Relaxed structures: Fm-3m SrSe(100) on I4/mcm SrS2(112)

8 cells of SrSe(100) on 3 of SrS2(112), with [011] along [1-10]; the film is strained by −2.2% and −2.4% in the plane and +0.9% along its normal. The learned potential PET-MAD placed the film on the substrate, for up to three pairs of terminations. DFT then relaxed up to 6 Å on each side of the interface, with the rest of the substrate held and the rest of the film rigid, and the same atoms of each slab alone.

The interface (84 S, 48 Se and 90 Sr atoms), relaxed in r2SCAN+rVV10:
222
Lattice="0 8.6307 0 -17.285 0 0 0 0 50.4" pbc="T T F"
S -12.641 6.473 6.723
S -6.879 6.473 6.723
S -1.118 6.473 6.723
S -13.584 1.102 7.446
S -7.822 1.102 7.446
S -2.06 1.102 7.446
S -13.579 3.219 7.446
S -7.817 3.219 7.446
S -2.055 3.219 7.446
Sr -16.5 4.351 7.54
Sr -10.738 4.351 7.54
Sr -4.976 4.351 7.54
Sr -16.504 8.599 7.541
Sr -10.742 8.599 7.541
Sr -4.98 8.599 7.541
S -14.245 6.478 8.087
S -8.483 6.478 8.087
S -2.721 6.478 8.087
S -16.026 2.158 9.618
S -10.265 2.158 9.618
S -4.503 2.158 9.618
Sr -13.9 0.006 10.303
Sr -8.138 0.006 10.303
Sr -2.377 0.006 10.303
Sr -13.903 4.313 10.301
Sr -8.141 4.313 10.301
Sr -2.379 4.313 10.301
S -16.773 5.419 10.325
S -11.011 5.419 10.325
S -5.25 5.419 10.325
S -16.768 7.526 10.325
S -11.007 7.526 10.325
S -5.245 7.526 10.325
S -11.835 2.159 11.032
S -6.074 2.159 11.032
S -0.312 2.159 11.032
S -13.476 6.473 12.479
S -7.715 6.473 12.479
S -1.953 6.473 12.479
Sr -17.145 0 13.176
Sr -11.383 0 13.176
Sr -5.621 0 13.176
S -14.264 1.106 13.176
S -8.502 1.106 13.176
S -2.74 1.106 13.176
S -14.264 3.209 13.176
S -8.502 3.209 13.176
S -2.74 3.209 13.176
Sr -17.145 4.315 13.176
Sr -11.383 4.315 13.176
Sr -5.621 4.315 13.176
S -15.051 6.473 13.873
S -9.29 6.473 13.873
S -3.528 6.473 13.873
S -16.709 2.158 15.339
S -10.947 2.158 15.339
S -5.185 2.158 15.339
Sr -14.615 0 16.035
Sr -8.854 0 16.035
Sr -3.092 0 16.035
Sr -14.615 4.315 16.035
Sr -8.854 4.315 16.035
Sr -3.092 4.315 16.035
S -11.734 5.422 16.035
S -5.973 5.422 16.035
S -0.211 5.422 16.035
S -11.734 7.524 16.035
S -5.973 7.524 16.035
S -0.211 7.524 16.035
S -12.522 2.158 16.732
S -6.76 2.158 16.732
S -0.998 2.158 16.732
S -14.179 6.473 18.198
S -8.417 6.473 18.198
S -2.656 6.473 18.198
Sr -12.086 0 18.895
Sr -6.324 0 18.895
Sr -0.562 0 18.895
S -14.966 1.106 18.895
S -9.205 1.106 18.895
S -3.443 1.106 18.895
S -14.966 3.209 18.895
S -9.205 3.209 18.895
S -3.443 3.209 18.895
Sr -12.086 4.315 18.895
Sr -6.324 4.315 18.895
Sr -0.562 4.315 18.895
S -15.754 6.473 19.591
S -9.992 6.473 19.591
S -4.231 6.473 19.591
S -11.649 2.155 21.042
S -5.893 2.156 21.084
S -0.118 2.154 21.088
Sr -15.311 0.006 21.728
Sr -15.31 4.303 21.725
Sr -9.558 4.314 21.723
S -12.433 5.416 21.687
S -6.669 5.415 21.74
S -12.432 7.527 21.686
S -6.669 7.53 21.739
Sr -9.559 8.627 21.724
Sr -3.794 4.323 21.81
S -0.921 5.416 21.809
S -0.922 7.531 21.807
Sr -3.8 8.624 21.82
S -13.227 2.156 22.44
S -7.481 2.157 22.478
S -1.666 2.16 22.529
S -14.816 6.466 23.772
S -9.076 6.466 23.811
S -3.368 6.469 24.195
Sr -12.763 4.33 24.53
Sr -12.772 8.606 24.53
Sr -7.085 0.011 24.599
S -15.632 1.096 24.616
S -10.029 1.097 24.566
S -4.187 1.101 24.619
S -15.621 3.213 24.609
S -10.019 3.209 24.563
S -4.165 3.222 24.597
Sr -7.069 4.296 24.598
Sr -1.164 0.003 24.655
Sr -1.153 4.309 24.655
S -10.802 6.473 24.988
S -16.425 6.478 25.122
S -5.224 6.477 25.183
Sr -15.123 2.145 27.53
Sr -10.467 2.145 27.473
Se -12.816 -0.001 27.672
Se -12.815 4.289 27.673
Se -8.258 4.303 27.758
Sr -15.085 6.46 27.775
Se -8.26 8.615 27.758
Se -0.035 0.006 27.877
Se -0.034 4.281 27.874
Sr -10.517 6.459 27.859
Sr -6.148 2.141 28.141
Sr -6.137 6.46 28.075
Sr -2.111 2.144 28.216
Se -4.112 4.295 28.199
Sr -2.1 6.458 28.171
Se -4.109 8.621 28.206
Sr -12.794 0.011 30.916
Se -14.955 2.143 30.939
Se -10.617 2.143 30.9
Sr -12.794 4.275 30.916
Sr -8.474 4.293 31.019
Se -14.944 6.458 30.966
Se -10.635 6.458 30.997
Sr -8.475 8.623 31.02
Sr -17.094 4.292 31.053
Se -6.332 6.458 31.149
Sr -17.094 8.625 31.053
Se -6.321 2.143 31.154
Se -1.974 2.143 31.199
Sr -4.149 4.311 31.193
Se -1.96 6.458 31.177
Sr -4.149 8.605 31.195
Sr -14.949 2.143 34.216
Sr -10.628 2.143 34.216
Sr -6.307 2.143 34.216
Sr -1.985 2.143 34.216
Se -17.11 4.301 34.216
Se -12.789 4.301 34.216
Se -8.467 4.301 34.216
Se -4.146 4.301 34.216
Sr -14.949 6.458 34.216
Sr -10.628 6.458 34.216
Sr -6.307 6.458 34.216
Sr -1.985 6.458 34.216
Se -17.11 8.616 34.216
Se -12.789 8.616 34.216
Se -8.467 8.616 34.216
Se -4.146 8.616 34.216
Se -14.949 2.143 37.368
Se -10.628 2.143 37.368
Se -6.307 2.143 37.368
Se -1.985 2.143 37.368
Sr -17.11 4.301 37.368
Sr -12.789 4.301 37.368
Sr -8.467 4.301 37.368
Sr -4.146 4.301 37.368
Se -14.949 6.458 37.368
Se -10.628 6.458 37.368
Se -6.307 6.458 37.368
Se -1.985 6.458 37.368
Sr -17.11 8.616 37.368
Sr -12.789 8.616 37.368
Sr -8.467 8.616 37.368
Sr -4.146 8.616 37.368
Sr -14.946 2.147 40.522
Sr -10.625 2.147 40.522
Sr -6.304 2.147 40.522
Sr -1.982 2.147 40.522
Se -17.108 4.305 40.496
Se -12.787 4.305 40.496
Se -8.466 4.305 40.496
Se -4.145 4.305 40.496
Sr -14.946 6.462 40.522
Sr -10.625 6.462 40.522
Sr -6.304 6.462 40.522
Sr -1.982 6.462 40.522
Se -17.108 8.62 40.496
Se -12.787 8.62 40.496
Se -8.466 8.62 40.496
Se -4.145 8.62 40.496
Sr -17.108 4.306 43.582
Sr -12.786 4.306 43.582
Sr -8.465 4.306 43.582
Sr -4.144 4.306 43.582
Sr -17.108 8.621 43.582
Sr -12.786 8.621 43.582
Sr -8.465 8.621 43.582
Sr -4.144 8.621 43.582
Se -14.947 2.148 43.667
Se -10.626 2.148 43.667
Se -6.305 2.148 43.667
Se -1.983 2.148 43.667
Se -14.947 6.464 43.667
Se -10.626 6.464 43.667
Se -6.305 6.464 43.667
Se -1.983 6.464 43.667

The strained slab of Fm-3m SrSe(100) alone (48 Se and 48 Sr atoms), relaxed in r2SCAN+rVV10:
96
Lattice="0 8.6307 0 -17.285 0 0 0 0 28.8" pbc="T T F"
Se -17.111 4.3 6.529
Se -12.791 4.3 6.528
Se -8.47 4.3 6.528
Se -4.149 4.3 6.531
Se -17.112 8.616 6.527
Se -12.791 8.615 6.528
Se -8.468 8.615 6.529
Se -4.149 8.616 6.527
Sr -14.951 2.143 6.61
Sr -10.63 2.142 6.61
Sr -6.309 2.142 6.611
Sr -1.987 2.143 6.612
Sr -14.951 6.457 6.61
Sr -10.63 6.457 6.611
Sr -6.309 6.458 6.611
Sr -1.987 6.457 6.61
Se -14.954 2.141 9.695
Se -10.632 2.14 9.695
Se -6.311 2.14 9.696
Se -1.989 2.14 9.696
Sr -17.114 4.297 9.668
Sr -12.792 4.298 9.668
Sr -8.471 4.297 9.665
Sr -4.15 4.297 9.671
Se -14.953 6.456 9.695
Se -10.632 6.456 9.695
Se -6.311 6.456 9.695
Se -1.989 6.456 9.695
Sr -17.114 8.612 9.667
Sr -12.792 8.613 9.667
Sr -8.471 8.613 9.67
Sr -4.15 8.613 9.666
Sr -14.953 2.137 12.822
Sr -10.632 2.137 12.822
Sr -6.311 2.137 12.822
Sr -1.989 2.137 12.822
Se -17.114 4.295 12.822
Se -12.793 4.295 12.822
Se -8.471 4.295 12.822
Se -4.15 4.295 12.822
Sr -14.953 6.453 12.822
Sr -10.632 6.453 12.822
Sr -6.311 6.453 12.822
Sr -1.989 6.453 12.822
Se -17.114 8.61 12.822
Se -12.793 8.61 12.822
Se -8.471 8.61 12.822
Se -4.15 8.61 12.822
Se -14.953 2.137 15.975
Se -10.632 2.137 15.975
Se -6.311 2.137 15.975
Se -1.989 2.137 15.975
Sr -17.114 4.295 15.975
Sr -12.793 4.295 15.975
Sr -8.471 4.295 15.975
Sr -4.15 4.295 15.975
Se -14.953 6.453 15.975
Se -10.632 6.453 15.975
Se -6.311 6.453 15.975
Se -1.989 6.453 15.975
Sr -17.114 8.61 15.975
Sr -12.793 8.61 15.975
Sr -8.471 8.61 15.975
Sr -4.15 8.61 15.975
Sr -14.95 2.142 19.129
Sr -10.629 2.142 19.129
Sr -6.307 2.142 19.129
Sr -1.986 2.142 19.129
Se -17.112 4.299 19.103
Se -12.791 4.299 19.103
Se -8.47 4.299 19.103
Se -4.148 4.299 19.103
Sr -14.95 6.457 19.129
Sr -10.629 6.457 19.129
Sr -6.307 6.457 19.129
Sr -1.986 6.457 19.129
Se -17.112 8.615 19.103
Se -12.791 8.615 19.103
Se -8.47 8.615 19.103
Se -4.148 8.615 19.103
Sr -17.111 4.3 22.189
Sr -12.79 4.3 22.189
Sr -8.469 4.3 22.189
Sr -4.148 4.3 22.189
Sr -17.111 8.615 22.189
Sr -12.79 8.615 22.189
Sr -8.469 8.615 22.189
Sr -4.148 8.615 22.189
Se -14.951 2.143 22.273
Se -10.63 2.143 22.273
Se -6.309 2.143 22.273
Se -1.987 2.143 22.273
Se -14.951 6.458 22.273
Se -10.63 6.458 22.273
Se -6.309 6.458 22.273
Se -1.987 6.458 22.273
